Relaxed structures from a DFT study of a Si dangling bond (backed by two N and one O) near the interface of Si2N2O on Si(001)

They can include metastable forms and reference structures, such as a clean host or a free molecule. Learned potentials proposed many of the starting structures, and made any amorphous part.

A reaction's end (H10N50O25Si161), relaxed in r2SCAN:
246
Lattice="11.5491 0 0 0 11.5491 0 -0.0578 0.2343 28.0609" pbc="T T T"
O 7.36 7.465 0.113
N 11.327 0.223 0.179
N 3.504 3.332 0.365
Si 9.494 3.905 0.722
Si 6.539 11.478 0.68
Si 1.383 0.33 0.901
Si 5.105 3.697 0.925
Si 5.895 7.625 0.871
Si 1.367 7.766 0.911
Si 9.701 0.093 0.993
Si 10.479 7.804 0.994
Si 2.078 4.021 1.146
Si 1.899 9.805 2.043
Si 5.816 1.807 2.107
Si 9.622 5.867 2.078
Si 5.963 9.639 2.103
Si 5.585 5.706 2.19
Si 9.525 2.06 2.253
Si 9.757 9.669 2.256
Si 1.671 2.086 2.416
Si 1.922 5.98 2.368
Si 7.645 5.813 3.447
Si 3.898 9.755 3.38
Si 3.808 1.917 3.485
Si 7.624 1.989 3.593
Si 11.471 5.775 3.598
Si 7.786 9.616 3.573
Si 0.092 9.746 3.618
Si 11.358 2.043 3.744
Si 3.826 5.928 3.692
Si 3.827 0.045 4.884
Si 3.831 3.881 4.87
Si 7.669 3.938 4.898
Si 7.681 7.702 4.914
Si 11.531 7.764 4.917
Si 3.865 7.896 4.916
Si 7.697 11.581 4.911
Si 11.508 0.076 5.011
Si 11.472 3.948 5.05
Si 5.741 3.94 6.249
Si 1.922 0.075 6.291
Si 5.755 0.063 6.255
Si 1.925 3.897 6.27
Si 9.538 3.938 6.339
Si 1.921 7.786 6.27
Si 5.766 7.804 6.3
Si 9.602 7.75 6.298
Si 9.576 11.597 6.335
Si 1.917 1.999 7.648
Si 5.758 2.012 7.608
Si 1.935 5.829 7.61
Si 5.731 5.844 7.637
Si 1.892 9.703 7.649
Si 9.577 1.997 7.667
Si 9.583 5.842 7.691
Si 5.758 9.727 7.661
Si 9.573 9.678 7.684
Si 3.842 2.027 8.989
Si 7.652 2.01 9.014
Si 11.526 2.004 8.995
Si 0.008 5.805 8.982
Si 3.818 5.823 9.012
Si 7.645 5.838 9.028
Si 3.821 9.722 9.01
Si 11.526 9.695 9.017
Si 7.653 9.725 9.052
Si 0.001 7.728 10.32
Si 3.815 7.765 10.322
Si -0.021 0.097 10.362
Si 3.829 0.129 10.359
Si 7.655 0.122 10.407
Si -0.009 3.903 10.397
Si 3.81 3.908 10.412
Si 7.655 3.906 10.412
Si 7.638 7.77 10.358
Si 9.61 7.737 11.633
Si 9.61 0.11 11.725
Si 1.909 0.169 11.721
Si 5.706 7.742 11.697
Si 1.914 7.766 11.693
Si 5.718 0.131 11.766
Si 1.89 3.903 11.815
Si 5.725 3.888 11.786
Si 9.607 3.899 11.76
Si 9.623 9.662 12.948
Si 1.905 9.749 12.954
Si 5.691 9.685 12.989
Si 5.72 5.833 13.093
Si 1.918 5.878 13.113
Si 9.569 5.868 13.051
Si 5.707 2.012 13.244
Si 9.651 1.986 13.174
Si 1.885 2 13.261
Si 7.666 9.559 14.208
Si 3.77 9.704 14.344
Si 0 9.831 14.28
Si 7.647 5.807 14.43
Si 11.489 5.996 14.384
Si 7.718 1.944 14.51
Si 3.843 5.805 14.514
Si 3.784 1.99 14.71
Si 11.51 2.043 14.688
Si 7.659 11.383 15.601
Si 3.774 7.808 15.724
Si 7.593 7.759 15.727
Si -0.02 8 15.665
Si 7.769 3.919 15.836
Si -0.011 4.192 15.842
Si 3.796 11.448 15.917
Si 11.438 11.498 15.943
Si 3.8 4.005 16.094
Si 9.555 8.23 16.9
Si 5.847 10.699 16.901
Si 1.852 7.867 17.086
Si 5.65 8.182 17.065
Si 5.897 3.675 17.23
Si 9.663 4.445 17.225
Si 9.369 11.124 17.174
Si 1.787 4.641 17.33
Si 1.825 11.11 17.264
O 9.309 0.997 18.032
N 1.69 6.301 18.033
N 1.903 9.449 17.984
H 9.865 3.279 18.093
N 9.102 9.591 18.052
N 6.112 2.199 18.264
Si 9.769 6.586 18.443
O 5.327 7.268 18.434
O 1.486 3.5 18.498
N 1.931 0.662 18.613
N 6.328 4.697 18.626
Si 6.169 0.5 18.733
N 8.265 7.154 19.088
Si 1.728 2.205 19.435
Si 5.517 5.979 19.426
Si 8.864 1.461 19.51
Si 6.666 3.27 19.51
H 11.004 4.235 19.488
Si 8.304 8.848 19.479
N 11.028 7.058 19.629
N 4.867 11.218 19.611
Si 3.323 0.346 19.714
Si 1.123 6.559 19.689
Si 1.659 9.459 19.69
N 7.508 0.482 19.889
H 7.927 6.67 19.915
O 6.821 9.386 19.932
N 3.377 2.055 19.968
N 8.261 3.021 20
H 10.575 4.49 20.029
N 4.124 5.136 20.001
O 0.083 9.666 20.041
N 2.113 7.915 20.344
O 10.135 1.178 20.475
N 2.528 10.63 20.609
Si 4.132 3.412 20.665
Si 10.851 8.403 20.718
O 5.723 3.116 20.843
N 1.363 5.321 20.798
O 6.284 6.472 20.836
Si 5.516 10.007 20.751
N 9.231 8.783 20.945
N 0.814 2.49 20.965
Si 3.02 5.475 21.252
N 4.735 8.584 21.435
Si 7.498 0.324 21.605
Si 10.854 2.065 21.633
Si 8.42 3.248 21.726
Si 1.361 3.905 21.8
Si 3.083 8.128 21.812
O 10.027 3.473 21.882
N 3.077 3.878 21.885
N 6.031 11.123 21.997
Si 5.916 7.446 22.114
H 7.67 4.417 22.161
O -0.021 8.184 22.185
Si 2.427 10.778 22.282
N 8.722 10.967 22.346
N 8.028 1.75 22.517
N 3.067 6.583 22.527
Si 8.691 9.284 22.488
O 3.616 11.734 22.719
N 7.174 8.471 22.754
O 1.081 11.419 22.851
N 2.599 9.259 22.991
Si 5.136 0.319 23.224
N 10.757 1.4 23.245
Si 9.138 0.699 23.427
N 5.175 2.031 23.39
H 6.057 2.523 23.442
N 0.818 4.26 23.447
N 5.389 6.38 23.473
H 6.79 8.813 23.636
Si 11.105 8.065 23.748
Si 0.821 1.072 23.911
O 7.953 6.055 23.873
N 10.537 6.489 23.942
N 9.74 9.115 23.922
N 2.205 2.117 23.971
Si 3.782 5.97 24.001
Si 3.88 2.601 24.31
Si 11.323 5.094 24.432
N 3.502 4.309 24.452
Si 6.532 5.955 24.619
Si 2.201 9.355 24.646
Si 1.897 3.671 24.68
Si 9.215 5.932 24.831
N 0.887 8.21 24.846
N 5.401 11.346 24.82
N 8.517 11.548 24.918
N 9.879 4.342 25.023
H 1.788 10.69 24.956
H 5.216 10.398 25.123
O 6.554 4.451 25.226
Si 9.211 10.02 25.291
N 3.214 6.779 25.419
O 0.58 0.706 25.476
O 3.463 9.293 25.739
O 6.439 7.093 25.789
N 0.67 5.532 25.885
Si 1.516 6.98 25.882
N 4.129 2.069 25.979
Si 5.414 0.96 26.078
O 8.083 9.174 26.119
N 6.861 1.94 26.15
N 9.792 1.726 26.328
N 1.633 3.237 26.346
O 8.923 6.67 26.252
O 10.42 10.479 26.29
Si 8.255 0.967 26.377
Si 9.763 3.421 26.451
Si 10.979 0.468 26.554
Si 6.875 3.609 26.602
Si 7.705 7.689 26.616
Si 3.556 7.943 26.656
Si 2.943 2.429 27.154
Si 0.796 4.417 27.266
N 8.369 3.871 27.367
N 1.993 7.674 27.397
O 5.446 11.641 27.465
O 5.783 4.23 27.58
H 10.02 8.184 27.643
N 10.788 3.971 27.702
O 4.722 8.025 27.736
O 2.41 1.01 27.799
N 8.141 0.277 28.013

A reaction's end (H10N50O25Si161), relaxed in r2SCAN:
246
Lattice="11.5491 0 0 0 11.5491 0 -0.0578 0.2343 28.0609" pbc="T T T"
O 7.361 7.49 0.107
N 11.325 0.237 0.169
N 3.503 3.328 0.365
Si 9.494 3.932 0.737
Si 6.534 11.481 0.667
Si 1.378 0.339 0.894
Si 5.9 7.632 0.876
Si 1.378 7.78 0.914
Si 9.697 0.105 0.983
Si 5.088 3.689 0.975
Si 10.487 7.819 0.996
Si 2.081 4.027 1.147
Si 1.9 9.818 2.047
Si 5.805 1.792 2.125
Si 9.622 5.888 2.089
Si 5.965 9.646 2.104
Si 5.58 5.716 2.207
Si 9.518 2.068 2.252
Si 9.759 9.683 2.255
Si 1.667 2.09 2.414
Si 1.926 5.987 2.369
Si 3.899 9.762 3.383
Si 3.797 1.912 3.496
Si 7.643 5.819 3.456
Si 7.621 1.986 3.597
Si 11.475 5.781 3.601
Si 7.789 9.62 3.574
Si 0.093 9.754 3.621
Si 11.354 2.044 3.743
Si 3.822 5.937 3.705
Si 3.824 0.043 4.895
Si 3.83 3.882 4.872
Si 7.669 3.937 4.898
Si 7.681 7.707 4.919
Si 11.533 7.77 4.92
Si 3.863 7.904 4.925
Si 7.699 11.58 4.917
Si 11.509 0.079 5.016
Si 11.474 3.949 5.048
Si 1.921 0.07 6.301
Si 5.756 0.06 6.26
Si 1.925 3.893 6.271
Si 5.741 3.936 6.25
Si 9.54 3.934 6.337
Si 9.603 7.749 6.3
Si 1.921 7.788 6.278
Si 5.767 7.804 6.304
Si 9.577 11.594 6.339
Si 5.76 2.009 7.61
Si 1.937 5.825 7.611
Si 5.733 5.84 7.637
Si 1.92 1.996 7.653
Si 9.579 1.994 7.667
Si 9.584 5.838 7.689
Si 1.894 9.698 7.662
Si 5.761 9.724 7.668
Si 9.575 9.674 7.687
Si 3.846 2.019 8.994
Si 7.655 2.003 9.015
Si 11.527 1.996 8.996
Si 0.008 5.795 8.979
Si 3.82 5.813 9.012
Si 7.647 5.83 9.027
Si 3.827 9.712 9.022
Si 11.526 9.686 9.023
Si 7.656 9.718 9.057
Si 0.002 7.715 10.319
Si 3.824 7.748 10.329
Si -0.02 0.089 10.363
Si 3.835 0.123 10.366
Si 7.659 0.115 10.409
Si -0.007 3.894 10.396
Si 3.816 3.9 10.416
Si 7.66 3.898 10.413
Si 7.642 7.759 10.358
Si 9.612 7.719 11.633
Si 9.613 0.1 11.727
Si 1.91 0.157 11.72
Si 5.718 7.716 11.707
Si 1.915 7.75 11.688
Si 5.726 0.121 11.773
Si 1.892 3.891 11.812
Si 5.733 3.874 11.791
Si 9.611 3.886 11.762
Si 9.625 9.646 12.942
Si 1.903 9.732 12.945
Si 5.693 9.666 12.984
Si 5.746 5.807 13.115
Si 1.919 5.865 13.109
Si 9.574 5.852 13.056
Si 9.656 1.974 13.176
Si 1.885 1.989 13.257
Si 5.719 2.003 13.254
Si 7.667 9.526 14.197
Si 3.767 9.687 14.332
Si 0 9.813 14.272
Si 11.493 5.983 14.386
Si 7.734 1.927 14.525
Si 3.846 5.793 14.503
Si 7.678 5.763 14.468
Si 3.784 1.977 14.701
Si 11.515 2.031 14.689
Si 7.657 11.351 15.582
Si 7.601 7.735 15.73
Si 3.773 7.793 15.714
Si -0.02 7.988 15.664
Si 0 4.183 15.845
Si 7.822 3.876 15.902
Si 3.788 11.433 15.9
Si 11.437 11.48 15.931
Si 3.796 3.995 16.076
Si 9.56 8.205 16.907
Si 5.837 10.673 16.87
Si 1.854 7.86 17.081
Si 5.649 8.162 17.053
Si 5.884 3.66 17.204
Si 9.365 11.099 17.151
Si 9.741 4.406 17.323
Si 1.795 4.639 17.325
Si 1.821 11.098 17.253
O 9.298 1.001 17.964
N 1.688 6.299 18.029
N 1.906 9.44 17.979
N 9.102 9.575 18.049
N 6.066 2.176 18.235
H 10.097 3.336 18.277
O 5.316 7.259 18.427
O 1.489 3.503 18.49
Si 9.775 6.569 18.466
N 1.924 0.656 18.597
N 6.29 4.68 18.607
Si 6.148 0.475 18.69
N 8.26 7.136 19.087
Si 8.851 1.442 19.447
Si 1.721 2.201 19.417
Si 5.497 5.966 19.415
Si 6.627 3.244 19.474
Si 8.299 8.832 19.475
N 11.024 7.039 19.649
N 4.852 11.198 19.582
Si 3.314 0.337 19.698
Si 1.118 6.55 19.685
Si 1.655 9.45 19.683
N 7.506 0.44 19.818
N 8.233 2.999 19.913
H 7.914 6.656 19.913
O 6.814 9.365 19.931
N 3.366 2.044 19.959
N 4.102 5.13 19.996
O 0.075 9.652 20.022
N 2.106 7.908 20.343
O 10.132 1.166 20.404
N 2.521 10.626 20.602
Si 4.111 3.405 20.655
Si 10.849 8.399 20.723
Si 5.5 9.994 20.731
O 5.705 3.101 20.822
N 1.339 5.31 20.789
O 6.268 6.456 20.824
N 0.803 2.489 20.937
N 9.226 8.766 20.942
Si 2.999 5.466 21.249
N 4.729 8.573 21.426
Si 7.497 0.289 21.532
Si 10.834 2.063 21.566
Si 8.413 3.241 21.625
O 10.02 3.487 21.761
Si 1.338 3.899 21.792
Si 3.077 8.124 21.81
N 3.057 3.869 21.876
N 6.021 11.122 21.963
H 7.66 4.403 22.078
Si 5.909 7.433 22.104
O -0.019 8.219 22.194
Si 2.423 10.78 22.276
N 8.706 10.947 22.319
N 8.033 1.72 22.378
N 3.056 6.576 22.523
Si 8.683 9.27 22.483
O 3.615 11.728 22.722
N 7.179 8.435 22.757
O 1.07 11.422 22.833
N 2.601 9.261 22.986
Si 5.144 0.327 23.202
N 10.734 1.418 23.189
H 6.002 2.589 23.287
Si 9.117 0.708 23.367
N 5.161 2.04 23.372
N 0.804 4.275 23.442
N 5.387 6.378 23.468
H 6.815 8.737 23.662
Si 11.109 8.107 23.758
Si 0.796 1.086 23.875
O 7.953 5.988 23.909
N 10.542 6.531 23.948
N 9.728 9.139 23.926
N 2.186 2.125 23.954
Si 3.778 5.973 23.999
Si 3.867 2.607 24.295
H 7.843 2.925 24.26
H 8.467 3.32 24.263
N 3.486 4.314 24.444
Si 11.352 5.149 24.442
Si 6.519 5.978 24.637
Si 2.219 9.384 24.645
Si 1.882 3.673 24.671
N 5.421 11.373 24.804
Si 9.233 5.97 24.853
N 0.892 8.252 24.857
H 1.828 10.731 24.937
N 8.512 11.604 24.889
N 9.941 4.411 25.08
H 5.262 10.42 25.104
O 6.443 4.514 25.313
Si 9.192 10.068 25.276
O 0.547 0.721 25.439
N 3.226 6.806 25.412
O 3.479 9.318 25.739
O 6.445 7.168 25.756
N 0.699 5.568 25.893
Si 1.532 7.018 25.886
N 4.112 2.071 25.964
Si 5.407 0.975 26.077
O 8.061 9.238 26.115
N 6.838 1.969 26.195
O 8.926 6.739 26.249
N 9.788 1.763 26.337
N 1.621 3.249 26.341
O 10.395 10.515 26.283
Si 8.25 1.006 26.371
Si 10.97 0.496 26.544
Si 9.782 3.456 26.476
Si 6.86 3.641 26.643
Si 7.7 7.748 26.608
Si 3.573 7.966 26.653
Si 2.934 2.437 27.145
Si 0.805 4.442 27.269
N 8.377 3.913 27.367
N 2.012 7.703 27.4
O 5.435 11.64 27.457
H 10.029 8.206 27.646
N 10.8 4 27.732
O 5.81 4.248 27.668
O 4.734 8.035 27.737
O 2.399 1.016 27.787
N 8.138 0.291 28.001

A reaction's end (H10N50O25Si161), relaxed in r2SCAN:
246
Lattice="11.5491 0 0 0 11.5491 0 -0.0578 0.2343 28.0609" pbc="T T T"
O 7.354 7.461 0.117
N 11.327 0.204 0.175
N 3.503 3.309 0.364
Si 9.495 3.887 0.726
Si 6.537 11.461 0.679
Si 1.383 0.31 0.899
Si 5.102 3.676 0.928
Si 5.888 7.611 0.876
Si 1.368 7.747 0.912
Si 9.701 0.074 0.991
Si 10.48 7.786 0.996
Si 2.078 3.999 1.146
Si 1.9 9.786 2.045
Si 5.816 1.788 2.11
Si 9.624 5.849 2.082
Si 5.961 9.624 2.107
Si 5.585 5.688 2.192
Si 9.527 2.039 2.256
Si 9.758 9.652 2.258
Si 1.673 2.063 2.417
Si 1.924 5.959 2.369
Si 7.645 5.794 3.449
Si 3.898 9.738 3.385
Si 3.809 1.896 3.489
Si 7.626 1.968 3.596
Si 11.475 5.756 3.601
Si 7.787 9.597 3.575
Si 0.094 9.728 3.621
Si 11.361 2.022 3.747
Si 3.826 5.908 3.695
Si 3.834 3.861 4.873
Si 7.673 3.918 4.899
Si 7.684 7.683 4.917
Si 11.535 7.745 4.921
Si 3.868 7.877 4.92
Si 3.83 11.575 4.89
Si 7.7 11.561 4.915
Si 11.513 0.056 5.017
Si 11.477 3.928 5.052
Si 1.927 0.054 6.3
Si 1.929 3.877 6.274
Si 5.745 3.92 6.252
Si 9.543 3.918 6.34
Si 9.605 7.73 6.301
Si 1.926 7.767 6.276
Si 5.77 7.784 6.304
Si 5.759 11.592 6.26
Si 9.58 11.577 6.339
Si 5.764 1.992 7.612
Si 1.941 5.809 7.615
Si 5.737 5.824 7.641
Si 1.924 1.98 7.655
Si 9.582 1.978 7.669
Si 9.588 5.822 7.694
Si 1.901 9.681 7.66
Si 5.764 9.706 7.668
Si 9.578 9.657 7.689
Si -0.018 1.984 8.999
Si 3.849 2.008 8.996
Si 7.659 1.99 9.017
Si 0.013 5.784 8.986
Si 3.825 5.802 9.017
Si 7.651 5.817 9.032
Si -0.018 9.674 9.024
Si 3.831 9.698 9.024
Si 7.66 9.704 9.059
Si 0.007 7.705 10.326
Si 3.828 7.738 10.336
Si 3.84 0.112 10.367
Si 7.663 0.103 10.411
Si -0.002 3.883 10.401
Si 3.82 3.889 10.419
Si 7.664 3.886 10.417
Si 7.646 7.748 10.364
Si -0.015 11.627 10.366
Si 9.616 7.713 11.64
Si 1.917 0.151 11.724
Si 1.92 7.744 11.699
Si 5.723 7.71 11.714
Si 9.617 11.641 11.73
Si 5.73 0.114 11.775
Si 1.898 3.884 11.818
Si 5.736 3.867 11.796
Si 9.615 3.878 11.766
Si 9.629 9.641 12.95
Si 1.911 9.73 12.955
Si 5.698 9.664 12.989
Si 5.75 5.8 13.121
Si 9.578 5.844 13.063
Si 1.925 5.856 13.12
Si 9.66 1.968 13.181
Si 1.894 1.983 13.264
Si 5.723 1.997 13.258
Si 7.67 9.533 14.206
Si 3.776 9.685 14.343
Si 0.005 9.815 14.28
Si 11.496 5.977 14.394
Si 7.736 1.929 14.53
Si 3.855 5.785 14.516
Si 7.681 5.764 14.475
Si -0.028 2.028 14.693
Si 3.793 1.971 14.712
Si 7.662 11.359 15.595
Si 7.601 7.74 15.733
Si 3.782 7.79 15.723
Si -0.013 7.986 15.665
Si 7.824 3.877 15.91
Si 0.004 4.175 15.855
Si 3.8 11.428 15.915
Si 11.442 11.484 15.942
Si 3.811 3.986 16.093
Si 9.562 8.223 16.897
Si 5.851 10.679 16.898
Si 1.859 7.852 17.084
Si 5.654 8.161 17.066
Si 5.901 3.654 17.233
Si 9.37 11.121 17.166
Si 9.74 4.412 17.326
Si 1.803 4.627 17.331
Si 1.828 11.092 17.261
O 9.289 1.007 18.006
N 1.698 6.287 18.029
N 1.907 9.432 17.984
N 9.11 9.59 18.047
N 6.091 2.179 18.27
H 10.072 3.353 18.304
Si 9.774 6.584 18.447
O 5.318 7.25 18.435
O 1.491 3.492 18.499
N 1.929 0.645 18.608
N 6.309 4.678 18.631
Si 6.161 0.48 18.729
N 8.259 7.159 19.065
Si 1.722 2.189 19.425
Si 5.498 5.96 19.427
Si 8.851 1.446 19.495
Si 6.642 3.249 19.516
Si 8.304 8.847 19.469
N 11.034 7.057 19.617
N 4.861 11.199 19.606
Si 3.319 0.33 19.712
Si 1.119 6.545 19.679
Si 1.664 9.441 19.689
N 7.504 0.457 19.879
H 7.904 6.669 19.879
O 6.816 9.37 19.93
N 3.368 2.037 19.968
N 8.238 3 19.99
N 4.101 5.122 20.001
O 0.09 9.655 20.045
N 2.113 7.895 20.342
O 10.123 1.145 20.453
N 2.53 10.613 20.609
Si 4.111 3.397 20.667
Si 10.851 8.395 20.716
Si 5.511 9.991 20.747
O 5.703 3.104 20.849
N 1.326 5.303 20.789
O 6.275 6.451 20.831
N 0.798 2.474 20.943
N 9.233 8.788 20.931
Si 2.99 5.457 21.247
H 9.578 5.818 21.314
N 4.733 8.566 21.435
Si 7.496 0.306 21.597
Si 10.842 2.039 21.604
Si 8.417 3.23 21.711
H 8.979 6.081 21.659
O 10.03 3.458 21.815
Si 1.33 3.887 21.79
Si 3.081 8.11 21.811
N 3.046 3.861 21.878
N 6.027 11.108 21.991
Si 5.912 7.427 22.109
H 7.637 4.361 22.185
O -0.033 8.155 22.185
Si 2.424 10.76 22.282
N 8.715 10.95 22.344
N 8.031 1.732 22.505
N 3.055 6.562 22.524
Si 8.691 9.269 22.48
N 7.181 8.44 22.747
O 3.613 11.712 22.727
O 1.074 11.401 22.843
N 2.594 9.24 22.988
Si 5.135 0.302 23.222
N 10.75 1.39 23.226
Si 9.134 0.684 23.419
N 5.168 2.014 23.386
H 6.047 2.514 23.427
N 0.801 4.242 23.444
N 5.385 6.364 23.472
H 6.823 8.744 23.653
Si 11.102 8.052 23.753
Si 0.811 1.057 23.898
O 7.949 6.041 23.891
N 9.738 9.104 23.917
N 2.197 2.101 23.965
Si 3.776 5.951 23.997
N 10.534 6.482 23.974
Si 3.873 2.582 24.305
N 3.494 4.291 24.444
Si 11.317 5.079 24.44
Si 6.523 5.94 24.625
Si 2.202 9.341 24.645
Si 1.888 3.654 24.674
N 0.886 8.198 24.848
N 5.406 11.331 24.818
Si 9.211 5.918 24.851
N 8.517 11.536 24.915
N 9.873 4.326 25.029
H 1.794 10.679 24.951
H 5.234 10.381 25.118
O 6.545 4.437 25.232
Si 9.206 10.006 25.287
N 3.212 6.762 25.417
O 0.567 0.686 25.462
O 3.464 9.276 25.738
O 6.429 7.081 25.793
N 0.673 5.513 25.888
Si 1.514 6.964 25.882
N 4.125 2.05 25.974
Si 5.413 0.944 26.076
O 8.077 9.157 26.11
N 6.859 1.925 26.151
N 9.791 1.709 26.33
N 1.63 3.216 26.342
O 8.911 6.65 26.271
O 10.413 10.461 26.29
Si 8.254 0.952 26.376
Si 9.761 3.403 26.456
Si 10.976 0.449 26.551
Si 6.873 3.593 26.606
Si 7.696 7.677 26.62
Si 3.555 7.925 26.655
Si 2.94 2.41 27.15
Si 0.796 4.396 27.267
N 8.368 3.853 27.373
N 1.992 7.657 27.396
O 5.444 11.626 27.465
O 5.782 4.213 27.585
H 10.02 8.168 27.646
N 10.787 3.954 27.705
O 4.716 8.008 27.74
O 2.407 0.989 27.795
N 8.139 0.259 28.012

A reaction's end (H10N50O25Si161), relaxed in HSE06:
246
Lattice="11.5491 0 0 0 11.5491 0 -0.0578 0.2343 28.0609" pbc="T T T"
O 7.348 7.503 0.098
N 11.326 0.234 0.163
N 3.508 3.32 0.373
Si 9.507 3.929 0.745
Si 6.542 11.496 0.669
Si 1.377 0.336 0.892
Si 5.89 7.636 0.869
Si 1.373 7.772 0.913
Si 9.702 0.108 0.976
Si 5.088 3.682 0.988
Si 10.485 7.816 1.015
Si 2.087 4.02 1.149
Si 1.893 9.813 2.047
Si 5.81 1.791 2.142
Si 9.624 5.882 2.102
Si 5.963 9.653 2.099
Si 5.579 5.719 2.209
Si 9.526 2.065 2.256
Si 9.759 9.689 2.259
Si 1.67 2.085 2.416
Si 1.927 5.983 2.37
Si 3.897 9.764 3.381
Si 3.798 1.908 3.5
Si 7.641 5.819 3.46
Si 7.629 1.987 3.605
Si 11.479 5.779 3.606
Si 7.786 9.622 3.573
Si 0.092 9.753 3.624
Si 11.358 2.043 3.748
Si 3.822 5.938 3.708
Si 3.823 0.041 4.898
Si 3.831 3.881 4.872
Si 7.671 3.939 4.904
Si 7.68 7.709 4.919
Si 11.532 7.769 4.921
Si 3.861 7.907 4.924
Si 7.7 11.579 4.919
Si 11.511 0.078 5.02
Si 11.477 3.948 5.053
Si 1.922 0.069 6.305
Si 5.756 0.059 6.261
Si 1.928 3.892 6.273
Si 5.741 3.935 6.252
Si 9.541 3.935 6.341
Si 9.602 7.749 6.301
Si 1.92 7.789 6.278
Si 5.766 7.805 6.304
Si 9.578 11.593 6.341
Si 5.759 2.008 7.611
Si 1.937 5.825 7.611
Si 5.732 5.84 7.637
Si 1.921 1.996 7.655
Si 9.579 1.994 7.668
Si 9.584 5.839 7.691
Si 1.893 9.697 7.663
Si 5.76 9.723 7.668
Si 9.575 9.673 7.688
Si 3.846 2.019 8.995
Si 7.654 2.003 9.015
Si 11.527 1.997 8.996
Si 0.009 5.795 8.979
Si 3.82 5.813 9.012
Si 7.646 5.83 9.027
Si 3.827 9.712 9.022
Si 11.525 9.686 9.024
Si 7.656 9.718 9.057
Si 0.002 7.715 10.318
Si 3.822 7.749 10.328
Si -0.021 0.089 10.362
Si 3.834 0.123 10.366
Si 7.657 0.115 10.408
Si -0.008 3.894 10.396
Si 3.814 3.901 10.415
Si 7.659 3.898 10.413
Si 7.641 7.76 10.358
Si 9.612 7.719 11.631
Si 9.612 0.099 11.726
Si 1.909 0.157 11.719
Si 1.914 7.75 11.687
Si 5.716 7.719 11.704
Si 5.724 0.122 11.772
Si 1.89 3.891 11.811
Si 5.73 3.876 11.79
Si 9.61 3.886 11.761
Si 9.625 9.645 12.94
Si 1.903 9.732 12.943
Si 5.691 9.669 12.983
Si 5.743 5.811 13.11
Si 1.917 5.865 13.108
Si 9.573 5.853 13.055
Si 9.655 1.974 13.175
Si 1.883 1.988 13.255
Si 5.716 2.004 13.252
Si 7.667 9.529 14.193
Si 3.766 9.686 14.331
Si 0.001 9.814 14.271
Si 11.491 5.985 14.385
Si 7.731 1.931 14.521
Si 3.845 5.794 14.5
Si 7.673 5.769 14.461
Si 3.781 1.974 14.699
Si 11.513 2.029 14.688
Si 7.654 11.352 15.579
Si 7.598 7.741 15.724
Si 3.768 7.793 15.714
Si -0.023 7.99 15.664
Si -0.005 4.183 15.843
Si 7.813 3.883 15.893
Si 3.785 11.428 15.899
Si 11.436 11.477 15.932
Si 3.794 3.994 16.069
Si 9.553 8.213 16.905
Si 5.835 10.668 16.869
Si 5.649 8.158 17.047
Si 1.849 7.858 17.083
Si 9.361 11.1 17.148
Si 5.882 3.653 17.205
Si 9.729 4.418 17.308
Si 1.792 4.636 17.322
Si 1.823 11.092 17.259
O 9.295 0.994 17.97
N 1.686 6.295 18.027
N 1.905 9.435 17.981
N 9.101 9.579 18.042
N 6.065 2.172 18.233
H 10.063 3.346 18.266
O 5.324 7.245 18.413
O 1.495 3.49 18.479
Si 9.773 6.578 18.46
N 1.932 0.648 18.604
N 6.286 4.669 18.606
Si 6.147 0.473 18.691
N 8.262 7.146 19.083
Si 8.847 1.438 19.45
Si 1.726 2.198 19.418
Si 5.496 5.959 19.41
Si 6.625 3.236 19.475
Si 8.303 8.839 19.469
N 11.024 7.036 19.642
N 4.855 11.197 19.581
Si 3.316 0.332 19.702
Si 1.118 6.547 19.682
Si 1.661 9.445 19.686
N 7.5 0.443 19.822
N 8.232 2.995 19.91
H 7.904 6.667 19.903
O 6.819 9.374 19.929
N 3.366 2.039 19.963
N 4.103 5.122 19.992
O 0.086 9.645 20.03
N 2.109 7.9 20.34
O 10.129 1.166 20.403
N 2.534 10.616 20.607
Si 4.112 3.405 20.65
Si 10.851 8.392 20.718
Si 5.506 10 20.733
O 5.703 3.098 20.82
N 1.344 5.306 20.785
O 6.261 6.456 20.817
N 0.803 2.49 20.932
N 9.232 8.776 20.933
Si 3.001 5.466 21.242
N 4.733 8.578 21.425
Si 7.496 0.291 21.534
Si 10.833 2.062 21.562
Si 8.417 3.235 21.621
O 10.021 3.482 21.754
Si 1.341 3.895 21.792
Si 3.083 8.125 21.803
N 3.06 3.87 21.874
N 6.02 11.127 21.966
H 7.666 4.398 22.076
Si 5.908 7.432 22.097
O -0.032 8.198 22.191
Si 2.427 10.773 22.282
N 8.702 10.947 22.322
N 8.039 1.718 22.378
N 3.073 6.577 22.512
Si 8.685 9.27 22.476
N 7.182 8.432 22.745
O 3.619 11.71 22.746
O 1.081 11.432 22.829
N 2.592 9.25 22.983
Si 5.147 0.325 23.213
N 10.738 1.415 23.181
H 5.989 2.592 23.265
Si 9.122 0.708 23.363
N 5.158 2.036 23.381
N 0.801 4.275 23.439
N 5.392 6.382 23.469
H 6.822 8.728 23.65
Si 11.101 8.098 23.755
Si 0.8 1.092 23.87
O 7.955 5.99 23.913
N 9.727 9.139 23.919
N 2.183 2.138 23.954
Si 3.782 5.976 23.993
N 10.538 6.527 23.963
Si 3.861 2.609 24.295
H 7.838 2.932 24.252
H 8.462 3.332 24.257
N 3.485 4.319 24.44
Si 11.347 5.141 24.441
Si 6.523 5.991 24.642
Si 2.205 9.368 24.64
Si 1.882 3.687 24.676
N 5.432 11.378 24.815
Si 9.229 5.967 24.865
N 0.885 8.236 24.852
H 1.792 10.712 24.925
N 8.524 11.612 24.889
N 9.939 4.411 25.089
H 5.242 10.434 25.123
O 6.455 4.541 25.342
Si 9.199 10.074 25.269
O 0.547 0.722 25.431
N 3.222 6.813 25.402
O 6.449 7.195 25.743
O 3.459 9.319 25.741
N 0.719 5.544 25.88
Si 1.531 7.007 25.878
N 4.113 2.076 25.963
Si 5.417 0.992 26.075
O 8.078 9.243 26.115
N 6.85 1.98 26.191
N 9.795 1.765 26.34
N 1.629 3.244 26.343
O 8.916 6.738 26.256
O 10.4 10.518 26.275
Si 8.257 1.011 26.371
Si 10.972 0.497 26.538
Si 9.787 3.456 26.485
Si 7.7 7.759 26.605
Si 6.873 3.647 26.654
Si 3.56 7.966 26.65
Si 2.938 2.434 27.149
Si 0.814 4.432 27.267
N 8.389 3.909 27.381
N 2.001 7.691 27.395
O 5.444 11.669 27.462
N 10.809 4.002 27.735
O 5.825 4.228 27.692
O 4.717 8.028 27.736
H 10.021 8.191 27.667
O 2.4 1.017 27.792
N 8.142 0.301 28.001
